Relaxed structures: Hf2OCl5

Biaxial strain was applied to Hf2OCl5 in the (001) plane. Positive strain is tensile. Indices refer to the conventional cell of the ordered crystal (I4/mmm). The atoms and the rest of the lattice relaxed, so that the only stress is the imposed one.

Hf2OCl5 (I4/mmm), -2% biaxial strain in the (001) plane, relaxed in r2SCAN (VASP):
{"group": "I4/mmm", "cell": {"a": 6.859, "c": 8.98}, "sites": [["Cl", "2b", 0, 0, 0.5], ["Cl", "8f", 0.25, 0.25, 0.25], ["Hf", "4e", 0, 0, 0.2149], ["O", "2a", 0, 0, 0]]}

Hf2OCl5 (I4/mmm), -2% biaxial strain in the (001) plane, relaxed in PBEsol (VASP):
{"group": "I4/mmm", "cell": {"a": 6.809, "c": 8.951}, "sites": [["Cl", "2b", 0, 0, 0.5], ["Cl", "8f", 0.25, 0.25, 0.25], ["Hf", "4e", 0, 0, 0.2159], ["O", "2a", 0, 0, 0]]}

Hf2OCl5 (I4/mmm), -1% biaxial strain in the (001) plane, relaxed in r2SCAN (VASP):
{"group": "I4/mmm", "cell": {"a": 6.929, "c": 8.949}, "sites": [["Cl", "2b", 0, 0, 0.5], ["Cl", "8f", 0.25, 0.25, 0.25], ["Hf", "4e", 0, 0, 0.2157], ["O", "2a", 0, 0, 0]]}

Hf2OCl5 (I4/mmm), -1% biaxial strain in the (001) plane, relaxed in PBEsol (VASP):
{"group": "I4/mmm", "cell": {"a": 6.879, "c": 8.922}, "sites": [["Cl", "2b", 0, 0, 0.5], ["Cl", "8f", 0.25, 0.25, 0.25], ["Hf", "4e", 0, 0, 0.2167], ["O", "2a", 0, 0, 0]]}

Hf2OCl5 (I4/mmm), +1% biaxial strain in the (001) plane, relaxed in r2SCAN (VASP):
{"group": "I4/mmm", "cell": {"a": 7.069, "c": 8.9}, "sites": [["Cl", "2b", 0, 0, 0.5], ["Cl", "8f", 0.25, 0.25, 0.25], ["Hf", "4e", 0, 0, 0.2169], ["O", "2a", 0, 0, 0]]}

Hf2OCl5 (I4/mmm), +1% biaxial strain in the (001) plane, relaxed in PBEsol (VASP):
{"group": "I4/mmm", "cell": {"a": 7.017, "c": 8.875}, "sites": [["Cl", "2b", 0, 0, 0.5], ["Cl", "8f", 0.25, 0.25, 0.25], ["Hf", "4e", 0, 0, 0.2178], ["O", "2a", 0, 0, 0]]}

Hf2OCl5 (I4/mmm), +2% biaxial strain in the (001) plane, relaxed in r2SCAN (VASP):
{"group": "I4/mmm", "cell": {"a": 7.139, "c": 8.88}, "sites": [["Cl", "2b", 0, 0, 0.5], ["Cl", "8f", 0.25, 0.25, 0.25], ["Hf", "4e", 0, 0, 0.2173], ["O", "2a", 0, 0, 0]]}

Hf2OCl5 (I4/mmm), +2% biaxial strain in the (001) plane, relaxed in PBEsol (VASP):
{"group": "I4/mmm", "cell": {"a": 7.087, "c": 8.857}, "sites": [["Cl", "2b", 0, 0, 0.5], ["Cl", "8f", 0.25, 0.25, 0.25], ["Hf", "4e", 0, 0, 0.2183], ["O", "2a", 0, 0, 0]]}

Hf2OCl5 (I4/mmm), +2% biaxial strain in the (001) plane, other dimensions held, relaxed in r2SCAN (VASP):
{"group": "I4/mmm", "cell": {"a": 7.139, "c": 8.923}, "sites": [["Cl", "2b", 0, 0, 0.5], ["Cl", "8f", 0.25, 0.25, 0.25], ["Hf", "4e", 0, 0, 0.2168], ["O", "2a", 0, 0, 0]]}

Hf2OCl5 (I4/mmm), +2% biaxial strain in the (001) plane, other dimensions held, relaxed in PBEsol (VASP):
{"group": "I4/mmm", "cell": {"a": 7.087, "c": 8.897}, "sites": [["Cl", "2b", 0, 0, 0.5], ["Cl", "8f", 0.25, 0.25, 0.25], ["Hf", "4e", 0, 0, 0.2178], ["O", "2a", 0, 0, 0]]}
